Relaxed point defects in RuSi (P213)

Each is one defect in a periodic cell, named by the atoms that it adds and removes. Nearby atoms may have rearranged, and its site needn't be the most stable one. Unless it was free, the lattice is the bulk crystal's, which may come from another functional.

One Si vacancy (Ru36Si35), loosely relaxed in HSE06:
71
Lattice="0 -4.7053 -9.4105 -9.4105 0 4.7053 -4.7053 9.4105 0" pbc="T T T"
Ru -5.288 2.898 -7.609
Si -2.774 -2.765 -7.463
Si -5.127 0.411 -6.65
Si -5.046 5.17 -6.702
Si -5.131 -4.301 -6.642
Ru -7.636 -0.578 -6.469
Ru -2.933 -0.568 -6.48
Ru -7.635 4.127 -6.485
Ru -6.487 -2.912 -5.298
Ru -1.773 -2.937 -5.286
Ru -11.191 1.777 -5.287
Ru -6.495 1.751 -5.261
Si -4.31 -1.924 -5.097
Si -9.014 2.778 -5.12
Si -4.295 2.77 -5.13
Si -8.958 -1.978 -5.045
Si -11.347 -0.423 -4.296
Si -1.925 -0.412 -4.307
Si -6.639 4.292 -4.314
Ru -8.9 -4.183 -4.198
Si -6.678 -0.485 -4.247
Si -11.4 4.369 -4.239
Ru -8.845 0.582 -4.121
Ru -4.132 0.565 -4.132
Ru -8.836 5.29 -4.136
Ru -4.123 5.282 -4.137
Ru -10.012 -1.794 -2.915
Ru -9.994 2.932 -2.935
Ru -5.281 2.924 -2.931
Ru -5.279 7.629 -2.945
Ru -5.292 -1.828 -2.841
Si -12.182 1.943 -2.764
Si -7.471 1.939 -2.779
Si -2.762 1.948 -2.778
Si -7.463 6.624 -2.768
Si -5.119 0.41 -1.955
Si -9.893 5.147 -1.971
Si -5.119 5.116 -1.951
Si -9.802 0.391 -1.936
Ru -7.56 -0.578 -1.796
Ru -2.928 -0.585 -1.786
Ru -12.318 4.123 -1.784
Ru -7.642 4.134 -1.788
Ru -2.93 4.137 -1.787
Ru -11.193 1.776 -0.574
Ru -6.493 1.781 -0.586
Ru -1.806 1.788 -0.594
Ru -6.482 6.481 -0.584
Ru -11.217 6.56 -0.581
Si -8.968 -1.965 -0.486
Si -9.016 2.78 -0.424
Si -4.295 2.764 -0.413
Si -8.973 7.456 -0.406
Si -4.301 7.5 -0.398
Si -6.659 -0.398 0.435
Si -11.341 4.319 0.401
Si -6.65 4.291 0.406
Si -6.616 9.009 0.405
Ru -8.84 0.579 0.555
Ru -4.137 0.565 0.571
Ru -8.837 5.277 0.57
Ru -4.127 5.277 0.567
Ru -9.981 2.922 1.773
Ru -5.28 2.921 1.775
Ru -9.981 7.607 1.768
Si -7.477 1.944 1.941
Si -12.196 6.656 1.937
Si -7.47 6.639 1.956
Si -9.811 0.408 2.776
Si -9.82 5.099 2.777
Ru -12.322 8.832 2.906

One Ru vacancy (Ru35Si36, charge -2), loosely relaxed in HSE06:
71
Lattice="0 -4.7053 -9.4105 -9.4105 0 4.7053 -4.7053 9.4105 0" pbc="T T T"
Ru -5.304 2.931 -7.653
Si -2.733 -2.77 -7.489
Si -5.036 5.186 -6.796
Si -5.152 -4.304 -6.631
Si -5.123 0.403 -6.637
Ru -7.644 -0.592 -6.461
Ru -2.92 -0.579 -6.493
Ru -7.64 4.129 -6.49
Ru -1.762 -2.94 -5.3
Ru -11.199 1.763 -5.275
Ru -6.494 1.775 -5.258
Ru -6.53 -2.899 -5.214
Si -4.298 2.785 -5.157
Si -4.308 -1.935 -5.121
Si -9.023 2.77 -5.113
Si -8.931 -2.094 -5.037
Si -11.341 -0.448 -4.294
Si -6.66 -0.411 -4.277
Si -1.939 -0.409 -4.301
Si -6.638 4.296 -4.325
Si -11.497 4.367 -4.225
Ru -8.849 0.567 -4.111
Ru -4.125 0.583 -4.14
Ru -8.837 5.29 -4.144
Ru -4.111 5.273 -4.146
Ru -9.92 -1.833 -2.895
Ru -5.281 -1.779 -2.923
Ru -9.997 2.942 -2.937
Ru -5.278 2.924 -2.933
Ru -5.29 7.616 -2.935
Si -7.543 -2.842 -2.848
Si -12.195 1.979 -2.775
Si -7.474 1.95 -2.769
Si -2.77 1.952 -2.756
Si -7.47 6.648 -2.78
Si -5.108 5.122 -1.953
Si -9.822 0.389 -1.933
Si -5.121 0.398 -1.946
Si -9.815 5.129 -1.949
Ru -7.615 -0.571 -1.773
Ru -2.931 -0.586 -1.785
Ru -7.631 4.131 -1.786
Ru -12.296 4.202 -1.826
Ru -2.929 4.151 -1.78
Ru -11.192 1.775 -0.59
Ru -6.481 1.781 -0.575
Ru -1.767 1.751 -0.598
Ru -11.175 6.493 -0.575
Ru -6.488 6.474 -0.586
Si -8.982 -1.952 -0.411
Si -9.003 2.754 -0.412
Si -4.292 2.767 -0.408
Si -8.99 7.459 -0.401
Si -4.312 7.495 -0.388
Si -6.634 -0.422 0.407
Si -11.334 4.298 0.397
Si -6.647 4.285 0.406
Si -6.617 9.018 0.394
Ru -8.826 0.563 0.583
Ru -4.128 0.575 0.573
Ru -8.828 5.259 0.582
Ru -4.135 5.277 0.583
Ru -9.993 2.911 1.771
Ru -5.286 2.909 1.787
Ru -9.961 7.615 1.782
Si -7.467 6.647 1.949
Si -12.167 6.652 1.944
Si -7.475 1.922 1.977
Si -9.798 0.384 2.804
Si -9.823 5.089 2.784
Ru -12.355 8.81 2.946

One Ru vacancy (Ru35Si36, charge -1, atomic moments summing to 0.9 μB), loosely relaxed in HSE06:
71
Lattice="0 -4.7053 -9.4105 -9.4105 0 4.7053 -4.7053 9.4105 0" pbc="T T T"
Ru -5.3 2.927 -7.649
Si -2.733 -2.773 -7.483
Si -5.042 5.179 -6.783
Si -5.148 -4.303 -6.633
Si -5.123 0.404 -6.637
Ru -7.641 -0.595 -6.46
Ru -2.914 -0.579 -6.496
Ru -7.637 4.128 -6.489
Ru -1.76 -2.938 -5.295
Ru -11.196 1.758 -5.272
Ru -6.494 1.773 -5.255
Ru -6.524 -2.905 -5.215
Si -4.294 2.785 -5.162
Si -4.303 -1.93 -5.122
Si -9.021 2.773 -5.115
Si -8.927 -2.091 -5.04
Si -11.338 -0.452 -4.286
Si -6.655 -0.415 -4.28
Si -1.937 -0.413 -4.298
Si -6.637 4.292 -4.323
Si -11.484 4.359 -4.226
Ru -8.846 0.567 -4.11
Ru -4.123 0.584 -4.143
Ru -8.834 5.291 -4.143
Ru -4.11 5.273 -4.143
Si -7.532 -2.85 -2.85
Ru -9.913 -1.834 -2.89
Ru -5.274 -1.777 -2.92
Ru -9.995 2.941 -2.934
Ru -5.274 2.925 -2.933
Ru -5.285 7.618 -2.934
Si -7.47 1.945 -2.771
Si -2.766 1.949 -2.755
Si -12.192 1.972 -2.773
Si -7.47 6.645 -2.775
Si -9.817 0.395 -1.934
Si -5.116 0.407 -1.949
Si -9.811 5.131 -1.95
Si -5.109 5.121 -1.95
Ru -7.608 -0.579 -1.776
Ru -2.925 -0.58 -1.786
Ru -7.627 4.128 -1.785
Ru -2.924 4.149 -1.777
Ru -12.29 4.202 -1.823
Ru -11.189 1.773 -0.589
Ru -6.481 1.778 -0.576
Ru -1.764 1.753 -0.589
Ru -11.174 6.491 -0.575
Ru -6.49 6.475 -0.585
Si -8.976 -1.951 -0.409
Si -9.001 2.759 -0.413
Si -4.287 2.766 -0.408
Si -8.987 7.464 -0.402
Si -4.311 7.494 -0.387
Si -6.631 -0.423 0.412
Si -11.332 4.299 0.408
Si -6.648 4.286 0.411
Si -6.615 9.015 0.4
Ru -8.824 0.563 0.582
Ru -4.128 0.573 0.573
Ru -8.83 5.26 0.583
Ru -4.135 5.277 0.583
Ru -9.99 2.908 1.772
Ru -5.282 2.909 1.786
Ru -9.959 7.612 1.786
Si -12.163 6.646 1.949
Si -7.47 1.919 1.975
Si -7.469 6.646 1.953
Si -9.797 0.389 2.804
Si -9.819 5.089 2.785
Ru -12.354 8.809 2.952

One interstitial Ru atom (Ru37Si36), loosely relaxed in r2SCAN:
73
Lattice="0 -4.7053 -9.4105 -9.4105 0 4.7053 -4.7053 9.4105 0" pbc="T T T"
Ru -5.268 2.896 -7.68
Si -2.762 -2.726 -7.53
Si -2.832 1.917 -7.494
Si -5.135 0.424 -6.661
Si -5.156 5.11 -6.701
Si -5.143 -4.248 -6.598
Ru -7.671 -0.507 -6.574
Ru -7.59 4.155 -6.589
Ru -2.908 -0.558 -6.513
Ru -1.776 -2.897 -5.353
Ru -6.593 -2.855 -5.302
Ru -11.278 1.802 -5.325
Ru -6.537 1.839 -5.316
Si -8.999 -1.92 -5.158
Si -4.34 -1.922 -5.187
Si -9.064 2.825 -5.201
Si -4.326 2.792 -5.151
Si -6.759 -0.309 -4.425
Si -6.653 4.238 -4.395
Si -11.354 -0.403 -4.343
Si -1.955 -0.371 -4.288
Si -11.349 4.324 -4.338
Ru -8.892 5.196 -4.328
Ru -8.866 -4.128 -4.16
Ru -8.911 0.599 -4.233
Ru -4.19 0.603 -4.248
Ru -4.207 5.216 -4.164
Ru -5.436 -1.595 -3.086
Si -7.034 6.374 -3.065
Ru -9.973 -1.76 -2.951
Ru -10.048 2.811 -2.984
Ru -5.177 7.654 -2.991
Ru -5.307 2.884 -2.939
Si -7.534 -2.703 -2.793
Si -7.516 1.921 -2.791
Si -2.782 1.909 -2.801
Si -9.867 0.436 -1.983
Si -5.131 0.478 -1.986
Ru -7.666 -0.456 -1.852
Ru -2.847 -0.403 -1.862
Si -5.104 5.068 -1.923
Ru -8.853 6.498 -1.867
Ru -12.378 4.147 -1.834
Ru -7.579 4.13 -1.802
Ru -2.934 4.138 -1.832
Si -10.084 4.697 -1.743
Ru -11.221 1.806 -0.583
Ru -6.498 1.801 -0.572
Ru -1.798 1.844 -0.556
Ru -6.486 6.467 -0.583
Si -8.948 -1.931 -0.476
Ru -11.337 6.533 -0.52
Si -4.284 7.465 -0.453
Si -8.988 2.751 -0.428
Si -4.315 2.8 -0.426
Si -8.825 7.74 -0.063
Si -6.689 -0.415 0.377
Si -11.429 4.293 0.43
Si -6.645 4.281 0.411
Si -6.604 9.052 0.371
Ru -8.853 0.601 0.533
Ru -4.151 5.239 0.532
Ru -8.867 5.28 0.532
Ru -4.163 0.618 0.559
Ru -10.003 2.927 1.762
Ru -5.298 2.931 1.789
Ru -10.036 7.675 1.848
Si -7.509 1.973 1.908
Si -7.463 6.634 1.909
Si -12.241 6.69 1.869
Si -9.868 0.462 2.722
Si -9.878 5.137 2.736
Ru -12.363 8.904 2.904

One interstitial Ru atom (Ru37Si36, charge +3, atomic moments summing to 0.9 μB), loosely relaxed in HSE06:
73
Lattice="0 -4.7053 -9.4105 -9.4105 0 4.7053 -4.7053 9.4105 0" pbc="T T T"
Ru -5.29 2.907 -7.697
Si -2.775 -2.71 -7.532
Si -5.131 0.416 -6.667
Si -5.158 5.118 -6.72
Si -5.127 -4.254 -6.629
Ru -7.665 -0.546 -6.553
Ru -7.622 4.147 -6.566
Ru -2.933 -0.557 -6.504
Ru -1.785 -2.912 -5.367
Ru -6.523 -2.89 -5.309
Ru -11.259 1.796 -5.323
Ru -6.51 1.813 -5.325
Si -9.017 -1.921 -5.155
Si -4.33 -1.911 -5.157
Si -9.057 2.801 -5.19
Si -4.326 2.776 -5.139
Si -6.748 -0.331 -4.407
Si -6.627 4.237 -4.418
Si -11.371 4.312 -4.351
Si -11.371 -0.395 -4.336
Si -1.942 -0.36 -4.322
Ru -8.854 -4.115 -4.165
Ru -8.9 0.602 -4.206
Ru -4.146 0.614 -4.185
Ru -8.875 5.2 -4.246
Ru -4.181 5.265 -4.164
Ru -5.416 -1.606 -3.054
Si -7.073 6.446 -3.099
Ru -9.994 -1.756 -2.967
Ru -10.057 2.85 -2.999
Ru -5.212 7.673 -3.003
Ru -5.315 2.914 -2.941
Si -7.521 -2.703 -2.812
Si -12.241 1.928 -2.796
Si -7.497 1.906 -2.804
Si -2.772 1.938 -2.792
Si -9.868 0.427 -1.988
Si -5.129 0.481 -1.988
Si -5.091 5.079 -1.936
Ru -7.677 -0.504 -1.836
Ru -2.869 -0.501 -1.834
Ru -12.407 4.145 -1.811
Ru -7.638 4.103 -1.839
Ru -2.937 4.138 -1.817
Si -10.138 4.718 -1.778
Ru -8.801 6.427 -1.789
Ru -11.22 1.808 -0.604
Ru -6.498 1.805 -0.586
Ru -1.794 1.82 -0.593
Ru -11.281 6.54 -0.554
Ru -6.477 6.491 -0.622
Si -8.978 -1.928 -0.481
Si -8.993 2.739 -0.417
Si -4.318 2.802 -0.434
Si -4.279 7.481 -0.449
Si -8.885 7.774 -0.085
Si -6.699 -0.388 0.381
Si -11.444 4.284 0.437
Si -6.642 4.27 0.402
Si -6.613 9.074 0.392
Ru -8.858 0.602 0.535
Ru -4.154 0.632 0.545
Ru -8.872 5.287 0.547
Ru -4.165 5.259 0.537
Ru -5.292 2.933 1.774
Ru -9.998 2.951 1.755
Ru -10.04 7.682 1.826
Si -7.492 1.955 1.917
Si -7.466 6.631 1.925
Si -12.231 6.69 1.895
Si -9.845 0.459 2.725
Si -9.868 5.133 2.75
Ru -12.361 8.889 2.895

One interstitial Ru atom (Ru37Si36, charge +2), loosely relaxed in HSE06:
73
Lattice="0 -4.7053 -9.4105 -9.4105 0 4.7053 -4.7053 9.4105 0" pbc="T T T"
Ru -5.268 2.902 -7.653
Si -2.83 -2.779 -7.478
Si -5.059 -4.373 -6.703
Si -5.128 0.405 -6.704
Si -5.162 5.064 -6.65
Ru -2.94 -0.569 -6.479
Ru -7.576 -0.529 -6.526
Ru -7.595 4.134 -6.521
Ru -6.359 -3.038 -5.389
Si -9.37 -1.881 -5.415
Ru -1.787 -2.916 -5.292
Ru -11.184 1.774 -5.259
Ru -6.439 1.867 -5.318
Si -4.247 -1.989 -5.108
Si -9.004 2.808 -5.126
Si -4.269 2.772 -5.095
Si -11.395 -0.404 -4.289
Si -1.919 -0.43 -4.3
Si -6.341 -0.098 -4.286
Si -11.353 4.26 -4.327
Si -6.618 4.293 -4.31
Ru -8.911 -4.189 -4.182
Ru -8.847 0.64 -4.135
Ru -4.103 0.553 -4.141
Ru -8.8 5.232 -4.143
Ru -4.148 5.254 -4.138
Ru -7.753 -1.693 -4.017
Ru -10.07 -1.798 -2.928
Ru -5.236 -1.847 -2.867
Ru -9.996 2.922 -2.912
Ru -5.268 2.903 -2.91
Ru -5.278 7.591 -2.92
Si -12.175 1.905 -2.774
Si -2.792 1.95 -2.799
Si -7.483 1.969 -2.757
Si -7.478 6.618 -2.759
Si -12.222 6.324 -2.411
Si -9.847 0.414 -1.924
Si -5.089 0.386 -1.904
Si -9.773 5.1 -1.928
Si -5.115 5.098 -1.945
Ru -2.918 -0.61 -1.796
Ru -12.332 4.085 -1.787
Ru -7.61 4.121 -1.782
Ru -2.915 4.136 -1.795
Ru -7.631 -0.595 -1.704
Ru -6.512 1.748 -0.574
Ru -1.892 1.73 -0.629
Ru -11.199 1.773 -0.568
Ru -6.48 6.464 -0.579
Ru -11.147 6.418 -0.468
Si -9.021 -1.941 -0.366
Si -8.992 2.742 -0.436
Si -4.315 2.737 -0.446
Si -8.965 7.428 -0.411
Si -4.298 7.461 -0.427
Si -11.376 4.248 0.431
Si -6.628 4.281 0.404
Si -6.643 8.957 0.382
Si -6.639 -0.429 0.466
Ru -4.145 0.52 0.537
Ru -4.136 5.263 0.548
Ru -8.851 0.565 0.584
Ru -8.811 5.25 0.575
Ru -9.978 2.902 1.743
Ru -5.254 2.896 1.732
Ru -9.949 7.577 1.791
Si -7.442 1.935 1.91
Si -7.447 6.633 1.911
Si -12.169 6.617 1.953
Si -9.817 5.145 2.738
Si -9.832 0.345 2.773
Ru -12.324 8.798 2.902

One interstitial Ru atom (Ru37Si36, charge +1, atomic moments summing to 1 μB), relaxed in HSE06:
73
Lattice="0 -4.7053 -9.4105 -9.4105 0 4.7053 -4.7053 9.4105 0" pbc="T T T"
Ru -5.268 2.896 -7.659
Si -2.823 -2.788 -7.475
Si -5.049 -4.376 -6.711
Si -5.145 0.394 -6.697
Si -5.169 5.059 -6.656
Ru -7.548 -0.552 -6.59
Ru -2.935 -0.575 -6.47
Ru -7.597 4.13 -6.522
Ru -6.36 -3.053 -5.401
Si -9.401 -1.804 -5.423
Ru -1.783 -2.926 -5.286
Ru -11.187 1.781 -5.259
Ru -6.43 1.902 -5.305
Si -4.258 -1.99 -5.109
Si -8.991 2.794 -5.106
Si -4.266 2.776 -5.086
Si -11.389 -0.392 -4.267
Si -1.923 -0.431 -4.294
Si -6.351 -0.077 -4.288
Si -11.364 4.262 -4.325
Si -6.619 4.285 -4.304
Ru -8.912 -4.192 -4.19
Ru -7.747 -1.695 -4.056
Ru -8.895 0.617 -4.103
Ru -4.105 0.551 -4.138
Ru -8.795 5.238 -4.136
Ru -4.146 5.251 -4.125
Ru -10.057 -1.82 -2.921
Ru -5.238 -1.844 -2.86
Ru -10.001 2.94 -2.91
Ru -5.265 2.904 -2.889
Ru -5.273 7.593 -2.921
Si -12.182 1.919 -2.772
Si -7.482 1.964 -2.769
Si -2.798 1.954 -2.795
Si -7.468 6.615 -2.76
Si -7.551 -3.062 -2.41
Si -9.85 0.41 -1.908
Si -5.085 0.381 -1.902
Si -9.772 5.115 -1.929
Si -5.107 5.093 -1.932
Ru -2.908 -0.614 -1.8
Ru -12.341 4.098 -1.785
Ru -7.609 4.115 -1.776
Ru -2.91 4.141 -1.78
Ru -7.638 -0.601 -1.709
Ru -6.506 1.745 -0.571
Ru -1.886 1.726 -0.632
Ru -11.212 1.774 -0.572
Ru -6.476 6.457 -0.58
Ru -11.157 6.421 -0.472
Si -9.016 -1.95 -0.364
Si -9.004 2.75 -0.437
Si -4.304 2.729 -0.45
Si -8.975 7.432 -0.421
Si -4.297 7.458 -0.429
Si -11.379 4.253 0.424
Si -6.629 4.269 0.419
Si -6.632 8.956 0.377
Si -6.64 -0.432 0.456
Ru -4.135 0.505 0.526
Ru -8.851 0.571 0.581
Ru -8.818 5.257 0.564
Ru -4.132 5.262 0.56
Ru -10 2.908 1.737
Ru -5.215 2.873 1.725
Ru -9.952 7.576 1.787
Si -7.425 1.93 1.894
Si -7.437 6.621 1.914
Si -12.167 6.616 1.955
Si -9.805 5.152 2.741
Si -9.823 0.358 2.771
Ru -12.323 8.795 2.898

One interstitial Ru atom (Ru37Si36), loosely relaxed in HSE06:
73
Lattice="0 -4.7053 -9.4105 -9.4105 0 4.7053 -4.7053 9.4105 0" pbc="T T T"
Ru -5.28 2.9 -7.704
Si -2.767 -2.723 -7.523
Si -2.835 1.918 -7.494
Si -5.114 0.415 -6.653
Si -5.158 5.107 -6.709
Si -5.115 -4.259 -6.616
Ru -7.597 4.136 -6.584
Ru -2.93 -0.574 -6.5
Ru -7.659 -0.533 -6.546
Ru -1.774 -2.908 -5.355
Ru -6.527 -2.896 -5.305
Ru -11.275 1.792 -5.342
Ru -6.51 1.823 -5.326
Si -8.998 -1.922 -5.151
Si -9.068 2.806 -5.198
Si -4.321 -1.943 -5.133
Si -4.326 2.778 -5.125
Si -11.352 -0.396 -4.354
Si -6.764 -0.309 -4.4
Si -6.62 4.233 -4.431
Si -1.956 -0.367 -4.308
Si -11.365 4.32 -4.344
Ru -8.854 5.14 -4.266
Ru -8.915 0.619 -4.238
Ru -4.162 0.634 -4.206
Ru -8.846 -4.115 -4.143
Ru -4.207 5.242 -4.148
Ru -5.431 -1.571 -3.069
Si -7.055 6.415 -3.071
Ru -9.987 -1.757 -2.963
Ru -10.073 2.844 -2.991
Ru -5.202 7.675 -3.008
Ru -5.331 2.909 -2.934
Si -7.538 -2.663 -2.791
Si -7.521 1.919 -2.792
Si -2.77 1.926 -2.791
Si -9.882 0.435 -2.002
Si -5.132 0.494 -1.995
Ru -2.884 -0.463 -1.851
Ru -7.691 -0.425 -1.854
Si -5.083 5.061 -1.928
Ru -12.415 4.128 -1.794
Ru -7.652 4.105 -1.829
Ru -2.938 4.124 -1.823
Si -10.149 4.729 -1.767
Ru -8.851 6.447 -1.844
Ru -11.219 1.793 -0.602
Ru -6.485 1.812 -0.568
Ru -1.78 1.826 -0.582
Ru -6.449 6.448 -0.638
Si -8.957 -1.922 -0.49
Ru -11.388 6.54 -0.543
Si -4.283 7.467 -0.456
Si -8.999 2.743 -0.419
Si -4.305 2.796 -0.416
Si -8.873 7.733 -0.078
Si -6.698 -0.403 0.369
Si -11.433 4.324 0.435
Si -6.633 4.277 0.409
Si -6.603 9.055 0.366
Ru -8.848 0.614 0.546
Ru -4.143 5.244 0.542
Ru -8.795 5.282 0.526
Ru -4.144 0.62 0.555
Ru -10.012 2.956 1.741
Ru -5.29 2.934 1.785
Ru -10.041 7.693 1.841
Si -7.489 1.963 1.926
Si -7.456 6.623 1.922
Si -12.237 6.712 1.869
Si -9.855 0.449 2.727
Si -9.853 5.149 2.718
Ru -12.374 8.901 2.908

One interstitial Ru atom (Ru37Si36, charge +4), relaxed in HSE06:
73
Lattice="0 -4.7053 -9.4105 -9.4105 0 4.7053 -4.7053 9.4105 0" pbc="T T T"
Ru -5.292 2.909 -7.693
Si -2.778 -2.706 -7.533
Si -5.14 0.419 -6.676
Si -5.157 5.124 -6.72
Si -5.135 -4.252 -6.634
Ru -7.626 4.154 -6.559
Ru -7.664 -0.555 -6.549
Ru -2.932 -0.55 -6.505
Ru -1.788 -2.907 -5.366
Ru -6.522 -2.892 -5.306
Ru -11.254 1.796 -5.32
Ru -6.512 1.812 -5.32
Si -9.022 -1.919 -5.156
Si -4.326 -1.901 -5.173
Si -9.051 2.799 -5.191
Si -4.327 2.776 -5.14
Si -6.749 -0.332 -4.407
Si -6.629 4.242 -4.414
Si -11.375 4.299 -4.354
Si -11.372 -0.396 -4.334
Si -1.933 -0.356 -4.323
Ru -8.853 -4.116 -4.17
Ru -8.898 0.598 -4.2
Ru -4.149 0.606 -4.185
Ru -8.879 5.22 -4.231
Ru -4.181 5.267 -4.167
Ru -5.402 -1.623 -3.065
Si -7.081 6.459 -3.098
Ru -9.995 -1.755 -2.967
Ru -10.051 2.846 -2.998
Ru -5.212 7.675 -3.002
Ru -5.314 2.917 -2.942
Si -7.514 -2.716 -2.816
Si -12.242 1.929 -2.796
Si -7.495 1.908 -2.805
Si -2.776 1.939 -2.794
Si -9.859 0.425 -1.982
Si -5.139 0.472 -1.988
Si -5.091 5.087 -1.939
Ru -7.663 -0.519 -1.835
Ru -2.87 -0.503 -1.837
Ru -12.408 4.143 -1.815
Ru -7.636 4.114 -1.838
Ru -2.937 4.141 -1.818
Si -10.141 4.724 -1.797
Ru -8.804 6.437 -1.772
Ru -11.218 1.81 -0.605
Ru -6.503 1.8 -0.591
Ru -1.796 1.817 -0.595
Ru -11.273 6.526 -0.553
Ru -6.48 6.494 -0.618
Si -8.981 -1.928 -0.482
Si -8.991 2.744 -0.42
Si -4.323 2.803 -0.441
Si -4.277 7.48 -0.444
Si -8.881 7.786 -0.072
Si -6.7 -0.395 0.386
Si -11.446 4.275 0.435
Si -6.643 4.268 0.399
Si -6.611 9.078 0.397
Ru -8.857 0.6 0.53
Ru -4.157 0.635 0.544
Ru -4.164 5.263 0.537
Ru -8.873 5.284 0.552
Ru -9.998 2.946 1.756
Ru -5.293 2.933 1.769
Ru -10.037 7.678 1.831
Si -7.491 1.952 1.913
Si -7.468 6.633 1.931
Si -12.228 6.68 1.898
Si -9.843 0.466 2.723
Si -9.867 5.127 2.753
Ru -12.362 8.884 2.892

One interstitial Si atom (Ru36Si37), relaxed in r2SCAN:
73
Lattice="0 -4.7053 -9.4105 -9.4105 0 4.7053 -4.7053 9.4105 0" pbc="T T T"
Ru -5.257 2.93 -7.637
Si -2.79 -2.743 -7.473
Si -5.077 -4.29 -6.708
Si -5.129 0.411 -6.661
Si -5.128 5.113 -6.619
Ru -7.569 -0.6 -6.454
Ru -2.918 -0.504 -6.523
Ru -7.589 4.182 -6.474
Ru -6.439 -2.975 -5.323
Ru -1.808 -2.87 -5.271
Ru -11.213 1.768 -5.323
Ru -6.493 1.805 -5.306
Si -8.997 -1.972 -5.136
Si -4.257 -1.917 -5.139
Si -4.319 2.739 -5.101
Si -8.972 2.767 -5.144
Si -11.326 3.986 -4.692
Si -11.375 -0.403 -4.321
Si -1.939 -0.407 -4.323
Si -6.624 -0.341 -4.298
Si -6.605 4.313 -4.284
Ru -8.848 0.606 -4.185
Ru -4.122 0.558 -4.153
Ru -4.151 5.286 -4.169
Ru -8.716 -4.172 -4.094
Ru -8.83 5.271 -4.093
Si -11.007 5.499 -3.132
Ru -5.323 -1.745 -2.953
Ru -10.026 -1.751 -2.915
Ru -10.009 2.949 -2.908
Ru -5.257 2.889 -2.921
Ru -5.305 7.622 -2.927
Si -12.206 1.927 -2.757
Si -7.448 1.928 -2.773
Si -2.76 1.933 -2.764
Si -7.462 6.66 -2.776
Si -7.821 -2.401 -2.697
Si -9.855 0.488 -1.982
Si -5.115 0.454 -1.934
Si -5.094 5.12 -1.941
Ru -2.944 -0.566 -1.803
Ru -7.631 -0.389 -1.755
Ru -7.495 4.121 -1.782
Ru -2.888 4.14 -1.811
Ru -12.348 4.09 -1.723
Si -9.57 4.954 -1.553
Ru -11.227 6.46 -0.668
Ru -11.19 1.804 -0.555
Ru -1.768 1.761 -0.567
Ru -6.5 6.525 -0.564
Ru -6.468 1.819 -0.528
Si -9.02 -1.883 -0.396
Si -8.943 2.743 -0.38
Si -4.264 2.771 -0.427
Si -8.993 7.447 -0.413
Si -4.307 7.481 -0.448
Si -6.631 -0.391 0.431
Si -6.562 4.301 0.424
Si -6.634 8.991 0.394
Ru -8.87 0.572 0.545
Ru -4.115 0.57 0.544
Si -11.363 4.271 0.456
Ru -4.163 5.283 0.533
Ru -8.77 5.196 0.61
Ru -9.955 2.89 1.805
Ru -5.236 2.9 1.791
Ru -9.938 7.612 1.753
Si -7.467 1.941 1.905
Si -12.144 6.625 1.852
Si -7.47 6.7 1.919
Si -9.866 0.405 2.737
Si -9.772 5.084 2.793
Ru -12.381 8.827 2.755

One interstitial Si atom (Ru36Si37, charge +3, atomic moments summing to 1 μB), loosely relaxed in r2SCAN:
73
Lattice="0 -4.7053 -9.4105 -9.4105 0 4.7053 -4.7053 9.4105 0" pbc="T T T"
Ru -5.26 2.918 -7.677
Si -2.768 -2.714 -7.515
Si -5.095 -4.281 -6.678
Si -5.098 0.437 -6.661
Si -5.153 5.134 -6.703
Ru -7.577 4.184 -6.566
Ru -7.569 -0.581 -6.479
Ru -2.858 -0.471 -6.541
Ru -1.737 -2.857 -5.344
Ru -11.23 1.787 -5.328
Ru -6.479 1.828 -5.305
Ru -6.485 -2.969 -5.204
Si -9.022 -1.908 -5.156
Si -4.258 -1.86 -5.201
Si -8.973 2.784 -5.24
Si -4.304 2.825 -5.161
Si -11.556 4.108 -4.43
Si -6.571 4.321 -4.361
Si -11.363 -0.385 -4.318
Si -6.621 -0.331 -4.319
Si -1.882 -0.336 -4.342
Ru -8.699 5.346 -4.276
Ru -8.911 -4.12 -4.199
Ru -8.845 0.611 -4.191
Ru -4.076 0.65 -4.206
Ru -4.173 5.297 -4.183
Ru -9.98 2.96 -3.087
Ru -9.977 -1.742 -2.958
Ru -5.233 -1.672 -2.99
Ru -5.277 2.935 -2.933
Si -10.428 5.511 -2.889
Ru -5.284 7.627 -2.937
Si -7.664 -2.588 -2.829
Si -12.183 1.937 -2.816
Si -7.468 1.984 -2.804
Si -2.756 1.954 -2.769
Si -7.471 6.681 -2.795
Si -9.815 0.466 -1.988
Si -5.066 0.502 -1.984
Si -5.15 5.133 -1.967
Ru -12.335 4.187 -1.9
Ru -7.6 -0.503 -1.825
Ru -2.903 -0.519 -1.824
Ru -7.655 4.143 -1.784
Ru -2.925 4.167 -1.804
Si -10.008 4.227 -1.124
Ru -6.466 1.811 -0.567
Ru -1.822 1.824 -0.57
Ru -11.066 1.954 -0.608
Ru -11.152 6.458 -0.649
Ru -6.532 6.504 -0.591
Si -8.967 7.452 -0.458
Si -4.341 7.46 -0.49
Si -8.978 -1.886 -0.423
Si -4.285 2.792 -0.406
Si -8.681 2.665 -0.167
Si -6.598 -0.416 0.362
Si -6.603 4.317 0.416
Si -6.652 9.015 0.379
Ru -4.134 0.581 0.536
Ru -4.162 5.278 0.519
Ru -8.824 0.52 0.556
Si -11.517 4.286 0.607
Ru -8.822 5.258 0.627
Ru -9.961 7.618 1.743
Ru -9.951 2.905 1.845
Ru -5.25 2.909 1.808
Si -12.182 6.672 1.876
Si -7.436 6.681 1.918
Si -7.435 1.895 2.001
Si -9.863 0.41 2.761
Si -9.784 5.116 2.8
Ru -12.334 8.854 2.84
